Relaxed structures from a DFT study of these cases:
- isopropoxodimethylaluminium adsorbed on a full inhibitor layer of (dimethylamino)trimethylsilane (bound by SiMe3(NMe2) + H* → SiC3H9* + C2H7N; 2.8 per nm²) on amorphous SiO2 with 4.1 OH per nm²
- the reaction O-H* + AlMe2(OiPr) → O-AlMe2* + iPrOH (AlMe2(OiPr) = isopropoxodimethylaluminium) at a full inhibitor layer of (dimethylamino)trimethylsilane (bound by SiMe3(NMe2) + H* → SiC3H9* + C2H7N; 2.8 per nm²) on amorphous SiO2 with 4.1 OH per nm²
- the reaction O-H* + AlMe2(OiPr) → O-AlMe(OiPr)* + CH4 (AlMe2(OiPr) = isopropoxodimethylaluminium) at a full inhibitor layer of (dimethylamino)trimethylsilane (bound by SiMe3(NMe2) + H* → SiC3H9* + C2H7N; 2.8 per nm²) on amorphous SiO2 with 4.1 OH per nm²
- the reaction O-[C3H9Si]* + AlMe2(OiPr) → O-AlMe(OiPr)* + [C3H9Si]Me (AlMe2(OiPr) = isopropoxodimethylaluminium) at a full inhibitor layer of (dimethylamino)trimethylsilane (bound by SiMe3(NMe2) + H* → SiC3H9* + C2H7N; 2.8 per nm²) on amorphous SiO2 with 4.1 OH per nm²
- isopropoxodimethylaluminium adsorbed on a full inhibitor layer of (dimethylamino)trimethylsilane (bound by SiMe3(NMe2) + H* → SiC3H9* + C2H7N; 2.8 per nm²), less one molecule per cell, on amorphous SiO2 with 4.1 OH per nm²
- the reaction O-H* + AlMe2(OiPr) → O-AlMe2* + iPrOH (AlMe2(OiPr) = isopropoxodimethylaluminium) at a full inhibitor layer of (dimethylamino)trimethylsilane (bound by SiMe3(NMe2) + H* → SiC3H9* + C2H7N; 2.8 per nm²), less one molecule per cell, on amorphous SiO2 with 4.1 OH per nm²
- the reaction O-H* + AlMe2(OiPr) → O-AlMe(OiPr)* + CH4 (AlMe2(OiPr) = isopropoxodimethylaluminium) at a full inhibitor layer of (dimethylamino)trimethylsilane (bound by SiMe3(NMe2) + H* → SiC3H9* + C2H7N; 2.8 per nm²), less one molecule per cell, on amorphous SiO2 with 4.1 OH per nm²
- the reaction O-[C3H9Si]* + AlMe2(OiPr) → O-AlMe(OiPr)* + [C3H9Si]Me (AlMe2(OiPr) = isopropoxodimethylaluminium) at a full inhibitor layer of (dimethylamino)trimethylsilane (bound by SiMe3(NMe2) + H* → SiC3H9* + C2H7N; 2.8 per nm²), less one molecule per cell, on amorphous SiO2 with 4.1 OH per nm²

They can include metastable forms and reference structures, such as a clean host or a free molecule. Learned potentials proposed many of the starting structures, and made any amorphous part.

A slab (C9H36O60Si32), relaxed in r2SCAN+rVV10 with the first 34 atoms held:
137
Lattice="12.0481 0 0 -0.1842 12.0409 0 0 0 27.5" pbc="T T F"
H 6.495 8.504 6
H 1.397 2.37 6.221
H 5.891 4.253 6.189
H 11.44 11.547 6.235
O 0.269 11.591 6.618
O 0.771 2.226 6.933
O 8.161 3.645 7.092
H 10.633 4.226 7.212
Si 6.606 3.958 7.436
Si 6.571 8.685 7.449
Si 0.771 0.764 7.654
O 7.192 10.182 7.743
H 2.94 4.14 7.884
Si 9.444 3.98 8.027
O 5.941 2.668 8.148
O 7.549 7.546 8.092
O 5.076 8.57 8.086
O 2.237 0.405 8.21
O 6.488 5.182 8.481
O 9.145 0.083 8.704
O 11.695 0.874 8.784
O 9.067 5.368 8.81
O 3.884 10.753 8.875
O 9.703 2.679 8.951
Si 7.654 6.183 8.968
Si 7.948 10.878 9
Si 3.326 0.06 9.347
Si 10.2 1.178 9.301
Si 4.285 9.267 9.312
O 8.806 9.659 9.647
O 2.968 8.441 9.835
O 6.863 11.426 10.101
O 5.329 9.28 10.562
O 2.308 11.819 10.685
Si 3.014 4.302 9.327
O 3.042 5.898 9.452
O 4.471 1.161 9.661
Si 5.356 2.515 9.656
O 4.374 3.74 9.992
O 1.796 3.616 10.149
O 7.29 6.452 10.516
Si 2.86 7.019 10.569
O 6.543 2.636 10.757
O 10.338 1.1 10.907
Si 9.212 9.479 11.212
O 1.414 6.774 11.26
O 10.692 10.014 11.501
O 11.739 3.276 11.556
O 4.137 7.038 11.585
O 9.042 3.187 11.745
Si 1.307 3.326 11.669
O 9.008 7.961 11.703
Si 7.114 11.476 11.719
Si 10.452 2.374 11.916
Si 7.671 7.078 11.943
Si 4.972 8.406 11.919
Si 7.602 2.463 11.964
Si 1.994 0.294 12.13
O 7.9 0.88 12.072
O 8.202 10.367 12.091
O 1.971 1.929 12.201
O 0.309 11.833 12.374
O 6.411 7.962 12.531
O 1.719 4.583 12.642
Si 1.185 6.13 12.738
Si 11.378 10.641 12.827
O 5.915 11.217 12.781
O 3.992 9.257 12.878
O 7.986 5.951 13.047
O 11.729 6.133 13.337
O 2.741 11.624 13.255
O 10.689 1.879 13.424
O 7.069 2.877 13.437
O 0.181 9.397 13.418
O 1.945 7.226 13.684
O 10.295 11.317 13.845
Si 3.353 10.287 13.955
Si 1.133 8.484 14.363
Si 5.928 11.326 14.427
Si 10.208 0.762 14.492
Si 8.352 6.162 14.621
H 4.256 3.545 14.651
O 9.714 7.038 14.717
O 6.085 0.854 14.804
O 8.664 1.154 14.83
Si 7.258 1.954 14.775
H 5.203 5.033 14.785
H 6.635 7.555 14.816
H 1.891 1.83 14.934
Si 11.244 6.541 14.862
O 2.271 9.505 14.882
O 4.519 10.741 14.956
H 0.775 3.193 15.144
O 7.122 10.537 15.146
C 4.614 4.307 15.349
O 8.723 4.794 15.39
O 7.117 6.916 15.353
O 0.135 7.761 15.416
C 1.355 2.432 15.672
H 8.044 4.164 15.713
H 3.736 4.829 15.741
O 11.027 0.857 15.854
H 10.566 4.784 15.932
O 11.388 5.297 15.88
O 7.024 2.921 16.056
H 2.103 2.956 16.27
H 9.298 8.645 16.306
H 9.975 10.27 16.401
H 1.372 11.326 16.547
Si 5.607 3.563 16.734
Si 0.264 1.388 16.755
C 9.234 9.594 16.835
Si 7.534 10.322 16.765
H 4.394 1.401 16.911
H 6.201 8.246 17.117
H 8.534 0.569 17.351
C 0.98 11.924 17.373
H 6.779 0.455 17.539
H 6.738 5.639 17.473
H 5.252 9.697 17.476
C 4.663 2.21 17.593
C 6.242 9.241 17.559
C 7.535 11.956 17.664
H 11.09 3.262 17.822
H 9.515 9.422 17.878
H 2.011 0.165 18.005
H 3.737 2.624 18.003
C 6.192 4.829 17.957
H 0.321 11.283 17.963
C 11.612 2.369 18.172
H 5.227 1.79 18.428
H 5.339 5.273 18.477
H 6.465 9.123 18.623
H 10.906 1.766 18.749
H 6.84 4.372 18.709
H 7.656 11.76 18.733
H 0.354 2.698 18.851

A slab (C9H36O60Si32), relaxed in r2SCAN+rVV10 with the first 34 atoms held:
137
Lattice="12.0481 0 0 -0.1842 12.0409 0 0 0 27.5" pbc="T T F"
H 6.495 8.504 6
H 1.397 2.37 6.221
H 5.891 4.253 6.189
H 11.44 11.547 6.235
O 0.269 11.591 6.618
O 0.771 2.226 6.933
O 8.161 3.645 7.092
H 10.633 4.226 7.212
Si 6.606 3.958 7.436
Si 6.571 8.685 7.449
Si 0.771 0.764 7.654
O 7.192 10.182 7.743
H 2.94 4.14 7.884
Si 9.444 3.98 8.027
O 5.941 2.668 8.148
O 7.549 7.546 8.092
O 5.076 8.57 8.086
O 2.237 0.405 8.21
O 6.488 5.182 8.481
O 9.145 0.083 8.704
O 11.695 0.874 8.784
O 9.067 5.368 8.81
O 3.884 10.753 8.875
O 9.703 2.679 8.951
Si 7.654 6.183 8.968
Si 7.948 10.878 9
Si 3.326 0.06 9.347
Si 10.2 1.178 9.301
Si 4.285 9.267 9.312
O 8.806 9.659 9.647
O 2.968 8.441 9.835
O 6.863 11.426 10.101
O 5.329 9.28 10.562
O 2.308 11.819 10.685
Si 3.013 4.303 9.327
O 3.043 5.899 9.45
O 4.472 1.16 9.661
Si 5.356 2.516 9.656
O 4.372 3.739 9.991
O 1.795 3.618 10.149
O 7.29 6.453 10.516
Si 2.862 7.018 10.568
O 6.543 2.642 10.757
O 10.337 1.099 10.907
Si 9.212 9.48 11.212
O 1.415 6.773 11.258
O 10.692 10.014 11.503
O 11.738 3.275 11.555
O 4.139 7.037 11.583
Si 1.306 3.326 11.668
O 9.007 7.962 11.705
Si 7.114 11.476 11.719
O 9.042 3.186 11.751
Si 10.452 2.373 11.917
Si 7.671 7.078 11.944
Si 4.971 8.406 11.919
Si 7.599 2.465 11.965
Si 1.996 0.294 12.13
O 7.897 0.882 12.067
O 8.203 10.37 12.092
O 1.971 1.929 12.199
O 0.312 11.831 12.374
O 6.41 7.964 12.531
O 1.716 4.581 12.643
Si 1.184 6.129 12.735
Si 11.381 10.639 12.829
O 5.917 11.216 12.784
O 3.99 9.255 12.877
O 7.982 5.951 13.048
O 11.725 6.138 13.327
O 2.745 11.622 13.253
O 10.694 1.875 13.424
O 7.062 2.876 13.438
O 0.183 9.394 13.418
O 1.947 7.221 13.683
O 10.305 11.316 13.853
Si 3.353 10.285 13.956
Si 1.134 8.479 14.363
Si 5.928 11.324 14.429
Si 10.206 0.763 14.494
Si 8.349 6.16 14.622
H 4.236 3.493 14.717
O 9.713 7.034 14.716
O 6.078 0.851 14.81
O 8.656 1.146 14.811
Si 7.253 1.95 14.774
H 5.159 4.998 14.839
H 6.637 7.558 14.819
H 1.865 1.649 14.913
Si 11.243 6.537 14.855
O 2.269 9.502 14.882
O 4.521 10.734 14.957
O 7.123 10.535 15.148
H 0.937 3.125 15.247
C 4.59 4.261 15.411
O 8.72 4.792 15.39
O 7.114 6.916 15.356
O 0.134 7.756 15.414
C 1.437 2.268 15.706
H 8.043 4.159 15.713
H 3.707 4.764 15.815
O 10.999 0.876 15.868
H 10.569 4.77 15.911
O 11.392 5.284 15.863
O 7.032 2.913 16.059
H 9.949 10.076 16.241
H 2.268 2.653 16.301
H 9.201 8.498 16.477
H 1.176 11.134 16.576
Si 0.265 1.305 16.779
Si 5.626 3.538 16.774
C 9.216 9.525 16.835
Si 7.545 10.317 16.764
H 4.452 1.356 17.001
H 6.121 8.306 17.113
H 8.647 0.53 17.325
C 0.861 11.777 17.401
H 6.892 0.497 17.532
H 6.716 5.651 17.466
H 5.254 9.79 17.533
C 6.223 9.287 17.576
C 4.725 2.176 17.668
C 7.622 11.957 17.65
H 11.312 3.308 17.829
H 9.567 9.519 17.871
C 6.231 4.816 17.974
H 0.165 11.208 18.023
H 1.747 11.991 18.005
H 3.804 2.578 18.099
C 11.684 2.346 18.187
H 5.318 1.773 18.492
H 5.395 5.223 18.549
H 6.471 9.131 18.63
H 10.874 1.841 18.719
H 6.941 4.381 18.681
H 7.746 11.76 18.719
H 0.432 2.552 18.908

A slab (AlC14H49O61Si32), relaxed in r2SCAN+rVV10 with the first 34 atoms held:
157
Lattice="12.0481 0 0 -0.1842 12.0409 0 0 0 27.5" pbc="T T F"
H 6.495 8.504 6
H 1.397 2.37 6.221
H 5.891 4.253 6.189
H 11.44 11.547 6.235
O 0.269 11.591 6.618
O 0.771 2.226 6.933
O 8.161 3.645 7.092
H 10.633 4.226 7.212
Si 6.606 3.958 7.436
Si 6.571 8.685 7.449
Si 0.771 0.764 7.654
O 7.192 10.182 7.743
H 2.94 4.14 7.884
Si 9.444 3.98 8.027
O 5.941 2.668 8.148
O 7.549 7.546 8.092
O 5.076 8.57 8.086
O 2.237 0.405 8.21
O 6.488 5.182 8.481
O 9.145 0.083 8.704
O 11.695 0.874 8.784
O 9.067 5.368 8.81
O 3.884 10.753 8.875
O 9.703 2.679 8.951
Si 7.654 6.183 8.968
Si 7.948 10.878 9
Si 3.326 0.06 9.347
Si 10.2 1.178 9.301
Si 4.285 9.267 9.312
O 8.806 9.659 9.647
O 2.968 8.441 9.835
O 6.863 11.426 10.101
O 5.329 9.28 10.562
O 2.308 11.819 10.685
Si 3.01 4.302 9.33
O 3.028 5.898 9.459
O 4.472 1.162 9.663
Si 5.358 2.517 9.66
O 4.373 3.741 9.991
O 1.794 3.617 10.157
O 7.292 6.466 10.511
Si 2.858 7.021 10.575
O 6.541 2.639 10.771
O 10.331 1.098 10.908
Si 9.215 9.481 11.207
O 1.418 6.78 11.282
O 10.694 10.036 11.46
O 11.745 3.256 11.58
O 4.143 7.034 11.582
Si 1.313 3.326 11.68
O 9.02 7.966 11.709
Si 7.114 11.468 11.718
O 9.042 3.173 11.779
Si 10.453 2.358 11.934
Si 7.683 7.076 11.943
Si 4.978 8.401 11.918
Si 7.596 2.454 11.983
Si 2.005 0.309 12.126
O 7.896 0.871 12.075
O 8.209 10.367 12.093
O 2.003 1.943 12.218
O 0.302 11.888 12.342
O 6.416 7.957 12.532
O 1.717 4.582 12.656
Si 1.177 6.125 12.754
Si 11.412 10.655 12.768
O 5.915 11.198 12.777
O 3.988 9.247 12.874
O 8.001 5.93 13.019
O 2.742 11.621 13.247
O 11.717 6.124 13.344
O 0.294 9.43 13.267
O 10.697 1.84 13.437
O 7.06 2.841 13.466
O 1.929 7.211 13.721
O 10.341 11.273 13.839
Si 3.352 10.284 13.946
Si 1.128 8.518 14.315
Si 5.933 11.283 14.423
Si 10.211 0.711 14.485
Si 8.353 6.072 14.608
O 9.699 6.965 14.747
O 6.1 0.801 14.828
O 8.667 1.09 14.82
Si 7.269 1.907 14.793
H 4.249 3.05 14.778
H 4.866 4.706 14.845
H 6.609 7.432 14.768
Si 11.256 6.567 14.867
O 2.267 9.514 14.88
O 4.518 10.719 14.954
O 7.115 10.457 15.126
O 8.714 4.689 15.324
O 7.094 6.814 15.327
O 0.026 7.924 15.328
C 4.454 3.891 15.447
H 2.048 1.216 15.611
H 8.035 4.11 15.714
O 10.998 0.791 15.87
H 3.498 4.231 15.854
O 11.604 5.443 15.936
H 1.573 11.566 16.046
O 7.041 2.835 16.105
H 2.301 6.299 16.27
H 9.901 9.909 16.255
C 1.739 0.55 16.422
H 9.128 8.344 16.483
H 0.288 3.334 16.695
Si 7.494 10.186 16.741
Si 5.612 3.399 16.817
C 9.152 9.371 16.841
H 6.071 8.175 17.034
Si 0.054 0.962 17.066
H 3.766 6.873 17.081
H 2.488 0.616 17.213
C 2.686 6.743 17.189
H 8.602 0.385 17.32
H 4.696 1.141 17.276
H 6.528 5.65 17.325
H 2.231 7.73 17.311
H 5.178 9.649 17.445
C 6.149 9.153 17.51
H 6.854 0.352 17.564
C -0.028 2.767 17.579
Al 11.613 5.324 17.654
C 7.584 11.807 17.655
H 10.976 2.985 17.834
C 4.87 2.048 17.858
C 6.108 4.821 17.897
H 9.479 9.364 17.884
H 9.157 4.852 18.126
H 3.905 2.389 18.246
H 11.527 10.851 18.195
H 2.842 4.892 18.259
H 0.623 2.977 18.429
H 5.231 5.195 18.432
C 2.357 5.875 18.393
O 0.97 5.672 18.521
C 11.451 11.902 18.484
H 6.839 4.508 18.645
C 9.932 5.46 18.597
H 9.573 6.494 18.575
H 6.374 8.987 18.568
H 5.501 1.802 18.713
H 7.73 11.596 18.719
H 10.611 0.044 18.817
H 8.356 2.451 18.921
H 0.255 0.022 19.334
H 10.012 5.168 19.646
H 3.947 6.667 19.641
C 2.87 6.496 19.683
H 2.375 7.456 19.843
C 8.518 2.382 19.996
H 9.554 2.108 20.19
H 7.859 1.622 20.411
H 8.309 3.344 20.459
H 2.647 5.851 20.534

A slab (AlC13H45O61Si32), relaxed in r2SCAN+rVV10 with the first 34 atoms held:
152
Lattice="12.0481 0 0 -0.1842 12.0409 0 0 0 27.5" pbc="T T F"
H 6.495 8.504 6
H 1.397 2.37 6.221
H 5.891 4.253 6.189
H 11.44 11.547 6.235
O 0.269 11.591 6.618
O 0.771 2.226 6.933
O 8.161 3.645 7.092
H 10.633 4.226 7.212
Si 6.606 3.958 7.436
Si 6.571 8.685 7.449
Si 0.771 0.764 7.654
O 7.192 10.182 7.743
H 2.94 4.14 7.884
Si 9.444 3.98 8.027
O 5.941 2.668 8.148
O 7.549 7.546 8.092
O 5.076 8.57 8.086
O 2.237 0.405 8.21
O 6.488 5.182 8.481
O 9.145 0.083 8.704
O 11.695 0.874 8.784
O 9.067 5.368 8.81
O 3.884 10.753 8.875
O 9.703 2.679 8.951
Si 7.654 6.183 8.968
Si 7.948 10.878 9
Si 3.326 0.06 9.347
Si 10.2 1.178 9.301
Si 4.285 9.267 9.312
O 8.806 9.659 9.647
O 2.968 8.441 9.835
O 6.863 11.426 10.101
O 5.329 9.28 10.562
O 2.308 11.819 10.685
Si 3.008 4.305 9.33
O 3.015 5.899 9.473
O 4.47 1.163 9.662
Si 5.356 2.518 9.658
O 4.373 3.744 9.988
O 1.793 3.611 10.149
O 7.299 6.458 10.517
Si 2.852 7.027 10.588
O 6.54 2.637 10.767
O 10.343 1.103 10.906
Si 9.223 9.48 11.204
O 1.417 6.791 11.31
O 10.707 10.025 11.453
O 11.751 3.275 11.585
O 4.14 7.042 11.591
O 9.048 3.184 11.742
Si 1.321 3.331 11.677
O 9.023 7.965 11.706
Si 7.122 11.47 11.717
Si 10.458 2.373 11.92
Si 7.686 7.079 11.947
Si 4.978 8.408 11.923
Si 7.608 2.46 11.968
Si 2.006 0.308 12.128
O 7.903 0.875 12.074
O 8.217 10.369 12.087
O 1.999 1.941 12.207
O 0.31 11.871 12.36
O 6.419 7.962 12.53
O 1.752 4.584 12.647
Si 1.207 6.124 12.786
Si 11.402 10.646 12.774
O 5.927 11.195 12.778
O 3.993 9.261 12.879
O 8.012 5.952 13.043
O 0.258 9.415 13.306
O 2.754 11.64 13.252
O 10.68 1.857 13.424
O 11.768 6.071 13.427
O 7.095 2.864 13.451
O 1.953 7.229 13.737
O 10.297 11.279 13.798
Si 3.36 10.302 13.952
Si 1.14 8.529 14.338
Si 5.942 11.306 14.423
Si 10.213 0.713 14.465
H 4.268 3.467 14.537
H 5.255 4.93 14.636
Si 8.379 6.119 14.627
O 9.737 6.999 14.749
O 6.106 0.832 14.79
Si 7.279 1.933 14.783
H 6.671 7.529 14.812
O 8.684 1.123 14.855
Si 11.281 6.565 14.925
O 2.268 9.545 14.884
H 0.699 3.195 14.977
O 4.528 10.74 14.956
H 1.878 1.873 15.074
O 7.126 10.505 15.147
C 4.63 4.245 15.214
O 8.725 4.74 15.367
O 7.14 6.883 15.352
O 0.079 7.905 15.379
H 3.759 4.81 15.561
C 1.248 2.546 15.662
H 8.033 4.149 15.715
O 11.087 0.74 15.804
O 7.012 2.878 16.073
O 11.542 5.472 16.052
H 9.335 8.694 16.229
H 1.912 3.183 16.251
H 9.968 10.318 16.493
Si 0.078 1.601 16.748
Si 5.563 3.536 16.659
H 4.299 1.399 16.838
C 9.233 9.588 16.841
Si 7.515 10.275 16.769
H 10.508 3.406 17.034
H 6.23 8.162 17.095
H 1.353 11.723 17.25
H 2.018 7.244 17.253
H 8.43 0.547 17.361
H 6.753 5.571 17.418
H 5.24 9.59 17.444
C 4.572 2.213 17.513
C 6.239 9.158 17.539
H 6.685 0.365 17.573
C 11.073 2.788 17.745
C 7.462 11.901 17.683
C 0.953 0.388 17.846
H 2.274 4.835 17.759
Al 11.286 5.504 17.756
H 3.648 2.655 17.898
C 6.08 4.841 17.868
H 9.013 6.652 17.879
H 9.486 9.328 17.873
H 3.579 6.943 18.032
H 5.203 5.388 18.22
C 2.496 6.921 18.18
H 5.109 1.793 18.367
H 10.345 2.286 18.386
H 11.725 3.379 18.404
H 0.058 11.852 18.442
H 1.64 0.891 18.531
C 9.585 5.988 18.533
C 2.011 5.534 18.571
H 6.453 9.041 18.606
H 6.572 4.405 18.741
H 8.961 5.109 18.708
O 0.609 5.549 18.745
H 7.605 11.703 18.75
H 2.24 7.637 18.965
H 9.718 6.493 19.493
H 3.727 4.991 19.79
C 2.639 5.041 19.864
H 2.263 4.047 20.114
H 2.376 5.718 20.679

A slab (AlC14H49O61Si32), relaxed in r2SCAN+rVV10 with the first 34 atoms held:
157
Lattice="12.0481 0 0 -0.1842 12.0409 0 0 0 27.5" pbc="T T F"
H 6.495 8.504 6
H 1.397 2.37 6.221
H 5.891 4.253 6.189
H 11.44 11.547 6.235
O 0.269 11.591 6.618
O 0.771 2.226 6.933
O 8.161 3.645 7.092
H 10.633 4.226 7.212
Si 6.606 3.958 7.436
Si 6.571 8.685 7.449
Si 0.771 0.764 7.654
O 7.192 10.182 7.743
H 2.94 4.14 7.884
Si 9.444 3.98 8.027
O 5.941 2.668 8.148
O 7.549 7.546 8.092
O 5.076 8.57 8.086
O 2.237 0.405 8.21
O 6.488 5.182 8.481
O 9.145 0.083 8.704
O 11.695 0.874 8.784
O 9.067 5.368 8.81
O 3.884 10.753 8.875
O 9.703 2.679 8.951
Si 7.654 6.183 8.968
Si 7.948 10.878 9
Si 3.326 0.06 9.347
Si 10.2 1.178 9.301
Si 4.285 9.267 9.312
O 8.806 9.659 9.647
O 2.968 8.441 9.835
O 6.863 11.426 10.101
O 5.329 9.28 10.562
O 2.308 11.819 10.685
Si 3.021 4.301 9.323
O 3.091 5.898 9.422
O 4.475 1.155 9.658
Si 5.36 2.508 9.658
O 4.368 3.724 9.997
O 1.787 3.652 10.153
O 7.325 6.425 10.533
Si 2.884 7.01 10.54
O 6.542 2.631 10.762
O 10.324 1.091 10.909
O 1.413 6.757 11.177
Si 9.177 9.48 11.226
O 11.715 3.259 11.543
O 10.651 10.026 11.537
O 4.134 7.033 11.582
O 9.034 3.193 11.745
Si 1.278 3.328 11.658
O 9.003 7.96 11.735
Si 7.094 11.5 11.717
Si 10.429 2.362 11.922
Si 4.983 8.394 11.92
Si 7.589 2.475 11.985
Si 7.674 7.06 11.969
Si 1.963 0.296 12.111
O 7.903 0.892 12.086
O 8.153 10.363 12.098
O 1.951 1.934 12.187
O 0.267 11.859 12.351
O 6.414 7.94 12.516
O 1.637 4.596 12.645
Si 1.141 6.151 12.65
O 5.851 11.291 12.734
Si 11.341 10.677 12.844
O 4.013 9.251 12.881
O 7.995 5.936 13.094
O 11.646 6.252 13.173
O 2.682 11.579 13.218
O 10.66 1.89 13.443
O 7.071 2.935 13.443
O 0.158 9.441 13.452
O 1.895 7.23 13.618
Si 3.346 10.285 13.93
O 10.283 11.348 13.89
Si 1.132 8.495 14.332
Si 5.857 11.442 14.375
Si 10.151 0.796 14.532
H 1.525 1.175 14.643
Si 8.376 6.024 14.659
Si 11.253 6.565 14.727
O 6.019 0.957 14.757
Si 7.204 2.05 14.825
O 9.699 6.967 14.796
O 8.616 1.198 14.857
O 2.298 9.462 14.867
O 4.462 10.841 14.926
H 3.237 4.061 15.082
O 7.046 10.641 15.091
O 8.934 4.569 15.329
H 3.491 5.802 15.251
H 9.926 4.541 15.397
O 0.134 7.73 15.381
H 4.837 4.686 15.468
O 11.455 5.145 15.522
O 7.13 6.495 15.532
C 1.702 1.336 15.705
C 3.769 4.824 15.655
H 2.697 0.949 15.937
O 10.974 0.92 15.906
H 1.72 2.419 15.853
H -0.111 10.239 16.03
O 6.986 2.962 16.108
H -0.041 5.101 16.316
H 9.104 8.818 16.337
H 7.22 6.273 16.501
H 5.835 8.231 16.561
H 9.596 10.479 16.647
Si 0.337 0.571 16.71
Si 7.171 10.315 16.727
C 0.281 10.765 16.899
Al 8.175 3.865 16.971
C 8.902 9.694 16.955
H 4.856 9.604 17.079
H 1.314 10.45 17.058
C 5.827 9.119 17.194
H 1.028 4.079 17.305
H 1.234 5.87 17.442
H 6.147 0.3 17.541
H 7.889 0.579 17.503
H 9.782 1.949 17.544
Si 3.428 4.72 17.487
C 6.936 11.877 17.719
H 3.447 2.25 17.796
C 1.572 4.889 17.799
O 7.676 5.334 17.795
H 9.623 7.172 17.787
H 11.739 10.436 17.757
H 5.067 2.924 17.918
C 9.428 2.848 18.044
H 10.379 5.583 18.006
H 3.853 7.102 18.025
H 9.119 9.452 17.998
C 4.022 3.091 18.189
H 5.32 6.137 18.191
H 5.91 8.8 18.234
C 0.332 1.272 18.433
H 10.306 3.399 18.39
C 4.244 6.143 18.372
H 0.31 2.359 18.475
C 9.772 6.35 18.489
H 6.997 11.638 18.786
H 1.254 0.94 18.923
H 8.898 2.522 18.947
H 1.328 4.834 18.863
C 8.429 5.786 18.932
H 11.539 0.896 19.019
H 7.458 7.696 19.08
H 3.941 3.072 19.279
H 10.337 6.73 19.344
H 4.084 6.085 19.452
H 8.61 4.923 19.586
C 7.632 6.817 19.703
H 6.668 6.417 20.014
H 8.183 7.131 20.592

A slab (AlC10H37O61Si31), relaxed in r2SCAN+rVV10 with the first 34 atoms held:
140
Lattice="12.0481 0 0 -0.1842 12.0409 0 0 0 27.5" pbc="T T F"
H 6.495 8.504 6
H 1.397 2.37 6.221
H 5.891 4.253 6.189
H 11.44 11.547 6.235
O 0.269 11.591 6.618
O 0.771 2.226 6.933
O 8.161 3.645 7.092
H 10.633 4.226 7.212
Si 6.606 3.958 7.436
Si 6.571 8.685 7.449
Si 0.771 0.764 7.654
O 7.192 10.182 7.743
H 2.94 4.14 7.884
Si 9.444 3.98 8.027
O 5.941 2.668 8.148
O 7.549 7.546 8.092
O 5.076 8.57 8.086
O 2.237 0.405 8.21
O 6.488 5.182 8.481
O 9.145 0.083 8.704
O 11.695 0.874 8.784
O 9.067 5.368 8.81
O 3.884 10.753 8.875
O 9.703 2.679 8.951
Si 7.654 6.183 8.968
Si 7.948 10.878 9
Si 3.326 0.06 9.347
Si 10.2 1.178 9.301
Si 4.285 9.267 9.312
O 8.806 9.659 9.647
O 2.968 8.441 9.835
O 6.863 11.426 10.101
O 5.329 9.28 10.562
O 2.308 11.819 10.685
Si 3.012 4.298 9.327
O 3.028 5.894 9.457
O 4.471 1.163 9.662
Si 5.362 2.516 9.665
O 4.371 3.74 9.99
O 1.791 3.611 10.148
O 7.313 6.419 10.531
Si 2.861 7.022 10.568
O 6.528 2.649 10.792
O 10.334 1.083 10.905
Si 9.225 9.473 11.204
O 1.407 6.787 11.256
O 11.719 3.265 11.548
O 10.722 9.974 11.479
O 4.133 7.039 11.584
Si 1.285 3.313 11.658
O 9.014 7.956 11.697
Si 7.121 11.466 11.724
O 9.038 3.174 11.757
Si 10.439 2.352 11.918
Si 7.663 7.094 11.946
Si 4.967 8.413 11.919
Si 7.592 2.458 12.003
Si 2 0.288 12.133
O 7.89 0.876 12.063
O 8.24 10.382 12.084
O 1.951 1.925 12.206
O 0.323 11.801 12.367
O 6.413 7.988 12.487
O 1.667 4.58 12.639
Si 1.173 6.136 12.721
Si 11.402 10.599 12.806
O 5.942 11.175 12.797
O 3.965 9.259 12.861
O 7.975 6.032 13.129
O 11.707 6.157 13.327
O 2.747 11.631 13.265
O 10.708 1.838 13.417
O 0.204 9.35 13.401
O 7.121 2.865 13.495
O 1.948 7.194 13.695
O 10.323 11.254 13.833
H 5.477 4.595 14.002
H 3.718 4.74 14.001
Si 3.372 10.294 13.957
H 4.712 6.188 14.186
C 4.635 5.129 14.445
Si 1.168 8.476 14.364
Si 5.954 11.317 14.447
Si 10.223 0.699 14.47
Si 8.264 6.444 14.671
O 9.707 7.18 14.731
O 6.103 0.844 14.792
O 8.685 1.053 14.791
Si 7.301 1.926 14.845
Si 11.208 6.626 14.813
O 2.287 9.504 14.887
H 1.958 1.974 15
H 0.679 3.163 14.966
O 4.534 10.732 14.956
O 7.133 10.539 15.2
O 7.113 7.295 15.363
O 0.162 7.752 15.427
C 1.29 2.555 15.641
O 8.488 5.059 15.593
O 11.086 0.797 15.812
H 9.442 4.881 15.776
O 11.107 5.319 15.804
H 6.467 6.695 15.848
H 11.868 4.748 15.952
C 4.614 4.957 15.953
O 7.166 2.776 16.166
H 1.923 3.216 16.24
H 4.449 3.894 16.184
H 2.542 5.532 16.188
H 9.803 9.789 16.229
H 3.697 6.851 16.4
O 5.87 5.35 16.513
C 3.521 5.79 16.6
H 1.521 11.506 16.638
Si 0.239 1.453 16.728
Si 7.46 10.313 16.829
Al 7.254 4.343 16.861
H 9.011 8.369 16.914
C 9.1 9.451 16.994
H 5.82 8.457 17.112
C 1.247 0.064 17.43
H 8.637 0.501 17.381
H 6.889 0.536 17.596
H 10.851 3.252 17.646
C 6.052 9.387 17.625
H 5.149 10.002 17.637
H 3.502 5.643 17.681
C 7.594 11.954 17.708
H 9.532 9.684 17.971
H 0.442 11.438 18.033
H 2.052 0.438 18.066
C 11.476 2.46 18.065
C 8.021 4.56 18.628
H 10.825 1.837 18.684
H 0.163 2.93 18.722
H 6.303 9.147 18.662
H 8.981 4.056 18.761
H 7.718 11.751 18.776
H 8.169 5.616 18.873
H 7.35 4.156 19.392
